Relaxed surfaces of Ba2BeS2F2 (Ibam)

Miller indices refer to the conventional cell with roughly a = 16.4 Å, b = 6.0 Å, c = 5.7 Å. A slab's termination, or an adsorbate's site, needn't be the most stable one. Unless it was free, the lattice is the bulk crystal's, which may come from another functional.

A (110) slab (8 Ba, 4 Be, 8 F and 8 S atoms), relaxed in r2SCAN+rVV10:
28
Lattice="5.7914 0 0 2.8957 8.6788 0 0 0 26.3202" pbc="T T F"
Ba 5.791 3.97 8.091
S 2.896 2.679 8.815
F 4.402 5.899 8.801
F 7.181 5.899 8.801
S 5.791 0.863 9.537
Ba 5.791 7.903 9.634
Be 1.464 2.179 10.36
Be 4.327 2.179 10.36
Ba 2.896 5.174 10.797
S 5.791 3.616 11.121
F 4.353 7.106 11.693
F 7.229 7.106 11.693
S 2.896 1.64 11.844
Ba 5.791 0.398 12.711
Ba 5.791 6.1 13.609
S 2.896 4.859 14.476
F 4.334 8.071 14.627
F 7.249 8.071 14.627
S 5.791 2.882 15.199
Ba 2.896 1.324 15.524
Be 1.464 4.32 15.96
Be 4.327 4.32 15.96
Ba 2.896 7.274 16.687
S 5.791 5.635 16.783
F 1.389 0.599 17.519
F 4.402 0.599 17.519
S 2.896 3.819 17.505
Ba 5.791 2.528 18.229

A (211) slab (12 Ba, 6 Be, 12 F and 12 S atoms), relaxed in r2SCAN+rVV10:
42
Lattice="8.4343 0 0 -0.2405 9.146 0 0 0 26.4566" pbc="T T F"
S 0.608 7.756 8.326
F 1.164 3.855 8.393
F 5.135 3.949 8.358
S 5.467 7.685 8.512
Ba 7.369 5.094 8.7
Ba 3.045 5.517 9.152
Be 7.329 8.131 9.189
Ba 1.238 1.533 9.679
Ba 5.282 1.691 9.706
F 7.492 2.955 10.126
F 3.219 3.045 10.321
Be 5.263 7.653 10.604
S 7.093 8.812 11.076
S 3.381 8.537 11.214
S 5.102 5.816 11.607
S 1.354 5.726 11.981
F 1.248 2.103 12.167
F 5.45 2.132 12.236
Be 3.228 6.702 12.319
Ba 7.553 3.538 12.764
Ba 3.388 3.497 13
Ba 1.07 8.981 13.457
Ba 5.339 8.94 13.693
Be 1.23 5.775 14.138
F 7.682 1.199 14.22
F 3.45 1.229 14.29
S 3.104 6.751 14.476
S 7.79 6.661 14.849
S 1.077 3.94 15.243
S 5.799 3.666 15.381
Be 7.629 4.825 15.853
F 1.479 0.287 16.135
F 5.64 0.377 16.331
Ba 7.85 1.64 16.751
Ba 3.461 1.799 16.778
Be 5.563 4.346 17.267
Ba 1.413 6.96 17.304
Ba 5.523 7.383 17.756
S 7.425 4.793 17.945
S 3.849 4.721 18.13
F 7.757 8.528 18.099
F 3.294 8.622 18.064

A (010) slab (16 Ba, 8 Be, 16 F and 16 S atoms), relaxed in r2SCAN+rVV10:
56
Lattice="5.7914 0 0 0 16.2386 0 0 0 28.2199" pbc="T T F"
Ba 0 2.521 8.083
Ba 2.896 13.718 8.083
S 2.896 0.983 8.288
S 0 15.256 8.288
F 1.389 4.027 9.437
F 4.403 4.027 9.437
F 1.507 12.212 9.437
F 4.284 12.212 9.437
Be 1.448 0 9.562
Be 4.344 0 9.562
S 0 1.041 10.753
S 2.896 15.198 10.753
Ba 0 5.646 10.944
Ba 2.896 10.593 10.944
Ba 2.896 2.655 11.057
Ba 0 13.584 11.057
S 2.896 7.138 11.427
S 0 9.1 11.427
F 1.431 4.122 12.557
F 4.361 4.122 12.557
F 1.465 12.116 12.557
F 4.326 12.116 12.557
Be 1.448 8.119 12.661
Be 4.344 8.119 12.661
S 0 7.062 13.884
S 2.896 9.176 13.884
Ba 0 2.506 14.013
Ba 2.896 13.733 14.013
Ba 2.896 5.613 14.206
Ba 0 10.625 14.206
S 2.896 1.057 14.336
S 0 15.182 14.336
Be 1.448 0 15.559
Be 4.344 0 15.559
F 1.465 3.997 15.663
F 4.326 3.997 15.663
F 1.431 12.242 15.663
F 4.361 12.242 15.663
S 0 0.981 16.793
S 2.896 15.258 16.793
Ba 0 5.465 17.163
Ba 2.896 10.774 17.163
Ba 2.896 2.474 17.276
Ba 0 13.765 17.276
S 2.896 7.078 17.467
S 0 9.16 17.467
Be 1.448 8.119 18.658
Be 4.344 8.119 18.658
F 1.507 4.093 18.783
F 4.284 4.093 18.783
F 1.389 12.146 18.783
F 4.403 12.146 18.783
S 0 7.136 19.931
S 2.896 9.102 19.931
Ba 2.896 5.599 20.137
Ba 0 10.64 20.137

A (411) slab (16 Ba, 8 Be, 16 F and 16 S atoms), relaxed in r2SCAN+rVV10:
56
Lattice="8.4343 0 0 3.7361 11.6974 0 0 0 26.0638" pbc="T T F"
F 5.054 6.495 7.89
F 9.282 6.616 7.916
Be 1.097 0.567 8.234
Ba 5.072 3.967 8.377
Ba 9.297 4.095 8.416
S 2.769 1.67 8.455
S 4.639 10.293 8.494
S 7.621 1.352 8.707
S 9.34 10.045 8.821
Ba 7.106 7.82 8.871
Ba 2.982 7.694 9.07
Be 11.19 10.926 9.196
F 7.15 5.089 9.33
F 3.024 5.092 9.362
F 5.191 3.583 10.818
Be 9.25 9.424 10.808
F 9.423 3.605 10.893
Ba 5.256 0.963 11.094
Ba 1.169 0.951 11.286
S 9.079 7.317 11.372
S 11.101 10.301 11.459
S 5.311 7.049 11.703
S 7.309 9.956 11.708
Ba 7.35 4.638 12.044
Ba 3.044 4.718 11.997
F 7.402 2.055 12.233
F 3.248 2.082 12.335
Be 7.198 7.899 12.263
F 5.427 0.523 13.729
F 1.272 0.55 13.831
Be 5.213 6.403 13.801
Ba 5.061 9.664 14.02
Ba 9.367 9.585 14.067
S 5.102 4.346 14.356
S 7.1 7.254 14.361
S 1.31 4.001 14.604
S 3.332 6.985 14.691
Ba 7.505 1.654 14.778
Ba 3.419 1.642 14.97
F 7.219 10.719 15.246
F 11.422 10.697 15.171
Be 3.161 4.878 15.256
F 5.261 9.214 16.734
F 9.387 9.21 16.702
Be 1.221 3.377 16.867
Ba 9.429 6.608 16.994
S 3.071 4.257 17.243
Ba 5.305 6.482 17.193
S 1.054 1.252 17.357
S 5.906 0.935 17.609
S 7.772 4.009 17.57
Ba 11.548 10.207 17.648
Ba 7.339 10.336 17.687
Be 7.578 2.038 17.83
F 3.129 7.687 18.148
F 7.357 7.807 18.174

A (100) slab (16 Ba, 8 Be, 16 F and 16 S atoms), relaxed in r2SCAN+rVV10:
56
Lattice="5.7914 0 0 0 12.2633 0 0 0 32.0386" pbc="T T F"
Be 4.344 0 8.253
Be 1.448 6.132 8.253
S 3.137 1.337 8.802
S 0.241 4.795 8.802
S 2.654 7.469 8.802
S 5.55 10.926 8.802
Ba 0.146 1.594 10.39
Ba 3.042 4.537 10.39
Ba 5.645 7.726 10.39
Ba 2.75 10.669 10.39
F 4.344 0 11.915
F 1.448 6.132 11.915
F 1.448 0 11.966
F 4.461 3.047 11.963
F 1.565 3.085 11.963
F 4.344 6.132 11.966
F 1.33 9.178 11.963
F 4.226 9.217 11.963
Ba 2.945 1.463 13.51
Ba 0.049 4.669 13.51
Ba 2.847 7.594 13.51
Ba 5.742 10.801 13.51
S 0.007 1.839 14.998
S 2.903 4.293 14.998
S 5.784 7.971 14.998
S 2.889 10.424 14.998
Be 1.448 3.057 16.019
Be 4.344 3.074 16.019
Be 1.448 9.206 16.019
Be 4.344 9.189 16.019
S 2.889 1.839 17.041
S 5.784 4.293 17.041
S 2.903 7.971 17.041
S 0.007 10.424 17.041
Ba 5.742 1.463 18.529
Ba 2.847 4.669 18.529
Ba 0.049 7.594 18.529
Ba 2.945 10.801 18.529
F 1.448 0 20.072
F 4.344 0 20.124
F 4.226 3.047 20.075
F 1.33 3.085 20.075
F 1.448 6.132 20.124
F 4.344 6.132 20.072
F 1.565 9.178 20.075
F 4.461 9.217 20.075
Ba 2.75 1.594 21.649
Ba 5.645 4.537 21.649
Ba 3.042 7.726 21.649
Ba 0.146 10.669 21.649
S 5.55 1.337 23.236
S 2.654 4.795 23.236
S 0.241 7.469 23.236
S 3.137 10.926 23.236
Be 4.344 0 23.786
Be 1.448 6.132 23.786

A (110) slab (12 Ba, 6 Be, 12 F and 12 S atoms), relaxed in r2SCAN+rVV10 with the first 16 atoms held:
42
Lattice="5.7914 0 0 2.8957 8.6788 0 0 0 32.0565" pbc="T T F"
Ba 5.791 0.393 12.684
Ba 5.791 6.106 13.636
S 2.896 4.854 14.519
F 4.344 8.107 14.603
F 7.239 8.107 14.603
S 5.791 2.943 15.241
Ba 2.896 1.42 15.405
Be 1.448 4.332 16.028
Be 4.344 4.332 16.028
Ba 2.896 7.244 16.651
S 5.791 5.721 16.816
F 1.448 0.557 17.454
F 4.344 0.557 17.454
S 2.896 3.81 17.537
Ba 5.791 2.559 18.42
Ba 5.791 8.272 19.373
Ba 5.791 3.971 8.077
S 2.896 2.675 8.8
F 4.401 5.89 8.806
F 7.182 5.89 8.806
S 5.791 0.856 9.517
Ba 5.791 7.891 9.635
Be 1.462 2.175 10.339
Be 4.329 2.175 10.339
Ba 2.896 5.161 10.806
S 5.791 3.604 11.109
F 4.354 7.095 11.694
F 7.229 7.095 11.694
S 2.896 1.641 11.828
S 2.896 7.023 20.228
F 1.437 1.569 20.362
F 4.354 1.569 20.362
S 5.791 5.06 20.947
Ba 2.896 3.503 21.251
Be 4.329 6.489 21.718
Be 7.254 6.489 21.718
Ba 5.791 0.773 22.421
S 5.791 7.808 22.54
F 1.391 2.774 23.251
F 4.401 2.774 23.251
S 2.896 5.989 23.256
Ba 5.791 4.693 23.98
